Relaxed structures: Fm-3m RbCl(110) on I-42d CuGaS2(110)

4 cells of RbCl(110) on 3 of CuGaS2(110), with [001] along [1-11]; the film is strained by −0.9% and −2.2% in the plane and +1.2% along its normal. The learned potential PET-MAD placed the film on the substrate, for up to three pairs of terminations. DFT then relaxed up to 6 Å on each side of the interface, with the rest of the substrate held and the rest of the film rigid, and the same atoms of each slab alone.

The interface (32 Cl, 36 Cu, 36 Ga, 32 Rb and 72 S atoms), relaxed in r2SCAN+rVV10:
208
Lattice="6.4373 0 0 0.2435 18.2918 0 0 0 53.76" pbc="T T F"
S 3.248 2.337 6.79
S 1.183 8.434 6.79
S 5.556 14.531 6.79
S 5.389 5.406 7.114
S 3.324 11.504 7.114
S 1.26 17.601 7.114
Ga 2.929 0.373 7.635
Cu 5.068 3.237 7.643
Ga 0.864 6.47 7.635
Cu 3.003 9.334 7.643
Ga 5.237 12.568 7.635
Cu 0.939 15.431 7.643
Cu 2.353 2.87 8.811
Cu 0.289 8.968 8.811
Cu 4.661 15.065 8.811
S 0.088 2.283 9.022
S 2.195 5.25 8.989
Ga 4.312 6.092 8.987
S 4.461 8.38 9.022
S 6.568 11.347 8.989
Ga 2.247 12.189 8.987
S 2.397 14.477 9.022
S 4.503 17.445 8.989
Ga 6.62 18.287 8.987
S 3.263 2.287 10.855
Ga 5.424 3.061 10.866
S 5.42 5.346 10.873
Cu 1.143 6.093 10.851
S 1.199 8.384 10.855
Ga 3.359 9.158 10.866
S 3.355 11.443 10.873
Cu 5.516 12.19 10.851
S 5.572 14.482 10.855
Ga 1.295 15.255 10.866
S 1.29 17.541 10.873
Cu 3.451 18.287 10.851
Cu 0 0 12.742
S 6.467 2.285 12.743
Ga 2.186 3.049 12.742
S 2.218 5.337 12.74
Cu 4.373 6.097 12.742
S 4.402 8.382 12.743
Ga 0.122 9.146 12.742
S 0.153 11.434 12.74
Cu 2.308 12.194 12.742
S 2.337 14.48 12.743
Ga 4.495 15.243 12.742
S 4.526 17.531 12.74
Ga 3.219 0 14.617
S 3.25 2.288 14.619
Cu 5.405 3.049 14.617
S 5.434 5.334 14.616
Ga 1.154 6.097 14.617
S 1.185 8.385 14.619
Cu 3.34 9.146 14.617
S 3.37 11.431 14.616
Ga 5.527 12.194 14.617
S 5.558 14.482 14.619
Cu 1.276 15.243 14.617
S 1.305 17.528 14.616
Ga 0 0 16.493
S 0.031 2.288 16.491
Cu 2.186 3.049 16.493
S 2.216 5.334 16.495
Ga 4.373 6.097 16.493
S 4.404 8.385 16.491
Cu 0.122 9.146 16.493
S 6.588 11.431 16.495
Ga 2.308 12.194 16.493
S 2.34 14.482 16.491
Cu 4.495 15.243 16.493
S 4.524 17.528 16.495
Cu 3.219 0 18.369
S 3.248 2.285 18.367
Ga 5.405 3.049 18.369
S 5.436 5.337 18.371
Cu 1.154 6.097 18.369
S 1.183 8.382 18.367
Ga 3.34 9.146 18.369
S 3.372 11.434 18.371
Cu 5.527 12.194 18.369
S 5.556 14.48 18.367
Ga 1.276 15.243 18.369
S 1.307 17.531 18.371
Cu 0 0 20.245
S 6.467 2.285 20.247
Ga 2.186 3.049 20.245
S 2.218 5.337 20.243
Cu 4.373 6.097 20.245
S 4.402 8.382 20.247
Ga 0.122 9.146 20.245
S 0.153 11.434 20.243
Cu 2.308 12.194 20.245
S 2.337 14.48 20.247
Ga 4.495 15.243 20.245
S 4.526 17.531 20.243
Ga 3.219 0 22.121
S 3.25 2.288 22.122
Cu 5.405 3.049 22.121
S 5.434 5.334 22.119
Ga 1.154 6.097 22.121
S 1.185 8.385 22.122
Cu 3.34 9.146 22.121
S 3.37 11.431 22.119
Ga 5.527 12.194 22.121
S 5.558 14.482 22.122
Cu 1.276 15.243 22.121
S 1.305 17.528 22.119
Ga 0.023 0.033 23.979
S 6.461 2.311 23.994
Cu 2.205 3.035 24.042
S 2.221 5.33 24.031
Ga 4.376 6.119 23.988
S 4.391 8.396 23.997
Cu 6.555 9.127 24.002
S 0.159 11.414 23.98
Ga 2.312 12.174 23.994
S 2.324 14.474 23.971
Cu 4.468 15.25 23.997
S 4.544 17.547 24.017
S 3.396 11.418 25.848
S 5.56 14.376 25.809
Ga 1.225 15.225 25.836
S 1.365 17.522 25.832
Ga 5.347 3.069 25.853
S 5.479 5.35 25.863
S 1.174 8.334 25.858
Ga 3.313 9.128 25.905
Cu 5.593 12.054 25.916
S 3.219 2.219 25.952
Cu 1.315 6.037 26.07
Cu 3.609 18.163 26.066
Ga 4.169 15.605 27.037
Cu 3.885 6.258 27.148
Cu 6.082 0.138 27.209
Cu 1.974 12.333 27.299
Ga 6.499 9.257 27.628
S 6.385 2.326 27.73
Ga 2.097 3.127 27.745
S 2.314 14.521 27.7
S 4.35 8.405 27.784
S 6.485 11.464 27.884
S 2.133 5.309 28.092
S 4.529 17.502 28.07
Cl 0.928 8.28 29.51
Cl 2.666 2.228 29.861
Rb 5.483 5.769 29.931
Rb 5.7 1.063 30.559
Rb 4.635 15.198 30.649
Rb 5.448 10.758 30.814
Cl 2.358 11.252 30.829
Cl 1.359 15.825 30.902
Cl 5.466 3.771 32.66
Rb 2.026 8.746 32.711
Cl 5.214 8.163 32.771
Rb 2.231 3.989 32.892
Rb 1.899 13.334 32.961
Cl 5.149 13.148 33.083
Rb 1.964 17.743 33.136
Cl 5.112 17.719 33.079
Cl 1.932 1.723 35.299
Rb 5.151 1.723 35.299
Cl 1.993 6.296 35.299
Rb 5.212 6.296 35.299
Cl 2.054 10.869 35.299
Rb 5.273 10.869 35.299
Cl 2.115 15.442 35.299
Rb 5.334 15.442 35.299
Rb 1.963 4.01 37.644
Cl 5.182 4.01 37.644
Rb 2.024 8.582 37.644
Cl 5.242 8.582 37.644
Rb 2.085 13.155 37.644
Cl 5.303 13.155 37.644
Rb 2.145 17.728 37.644
Cl 5.364 17.728 37.644
Cl 1.932 1.723 39.989
Rb 5.151 1.723 39.989
Cl 1.993 6.296 39.989
Rb 5.212 6.296 39.989
Cl 2.054 10.869 39.989
Rb 5.273 10.869 39.989
Cl 2.115 15.442 39.989
Rb 5.334 15.442 39.989
Rb 1.963 4.01 42.334
Cl 5.182 4.01 42.334
Rb 2.024 8.582 42.334
Cl 5.242 8.582 42.334
Rb 2.085 13.155 42.334
Cl 5.303 13.155 42.334
Rb 2.145 17.728 42.334
Cl 5.364 17.728 42.334
Cl 1.938 1.724 44.729
Rb 5.157 1.725 44.701
Cl 1.999 6.297 44.729
Rb 5.218 6.298 44.701
Cl 2.059 10.87 44.729
Rb 5.279 10.871 44.701
Cl 2.12 15.443 44.729
Rb 5.34 15.444 44.701
Rb 1.959 4.007 46.957
Cl 5.179 4.013 46.963
Rb 2.02 8.58 46.957
Cl 5.24 8.586 46.963
Rb 2.081 13.153 46.957
Cl 5.3 13.159 46.963
Rb 2.142 17.726 46.957
Cl 5.361 17.732 46.963

The strained slab of Fm-3m RbCl(110) alone (32 Cl and 32 Rb atoms), relaxed in r2SCAN+rVV10:
64
Lattice="6.4373 0 0 0.2435 18.2918 0 0 0 30.24" pbc="T T F"
Cl 1.923 1.715 6.972
Rb 5.141 1.72 6.997
Cl 1.973 6.288 6.966
Rb 5.191 6.286 6.993
Cl 2.048 10.859 6.971
Rb 5.265 10.863 6.996
Cl 2.099 15.434 6.971
Rb 5.315 15.434 6.997
Rb 1.956 4.006 9.232
Cl 5.173 4.008 9.23
Rb 2.016 8.57 9.228
Cl 5.233 8.576 9.223
Rb 2.081 13.145 9.231
Cl 5.298 13.152 9.227
Rb 2.136 17.72 9.23
Cl 5.354 17.726 9.223
Cl 1.926 1.717 11.61
Rb 5.144 1.717 11.61
Cl 1.986 6.29 11.61
Rb 5.205 6.29 11.61
Cl 2.047 10.863 11.61
Rb 5.266 10.863 11.61
Cl 2.108 15.436 11.61
Rb 5.327 15.436 11.61
Rb 1.956 4.004 13.955
Cl 5.175 4.004 13.955
Rb 2.017 8.577 13.955
Cl 5.235 8.577 13.955
Rb 2.078 13.15 13.955
Cl 5.296 13.15 13.955
Rb 2.139 17.723 13.955
Cl 5.357 17.723 13.955
Cl 1.926 1.717 16.3
Rb 5.144 1.717 16.3
Cl 1.986 6.29 16.3
Rb 5.205 6.29 16.3
Cl 2.047 10.863 16.3
Rb 5.266 10.863 16.3
Cl 2.108 15.436 16.3
Rb 5.327 15.436 16.3
Rb 1.956 4.004 18.644
Cl 5.175 4.004 18.644
Rb 2.017 8.577 18.644
Cl 5.235 8.577 18.644
Rb 2.078 13.15 18.644
Cl 5.296 13.15 18.644
Rb 2.139 17.723 18.644
Cl 5.357 17.723 18.644
Cl 1.931 1.718 21.04
Rb 5.15 1.719 21.012
Cl 1.992 6.291 21.04
Rb 5.211 6.292 21.012
Cl 2.053 10.864 21.04
Rb 5.272 10.865 21.012
Cl 2.113 15.437 21.04
Rb 5.333 15.438 21.012
Rb 1.952 4.001 23.269
Cl 5.172 4.007 23.274
Rb 2.013 8.574 23.269
Cl 5.233 8.58 23.274
Rb 2.074 13.147 23.269
Cl 5.294 13.153 23.274
Rb 2.135 17.72 23.269
Cl 5.355 17.726 23.274
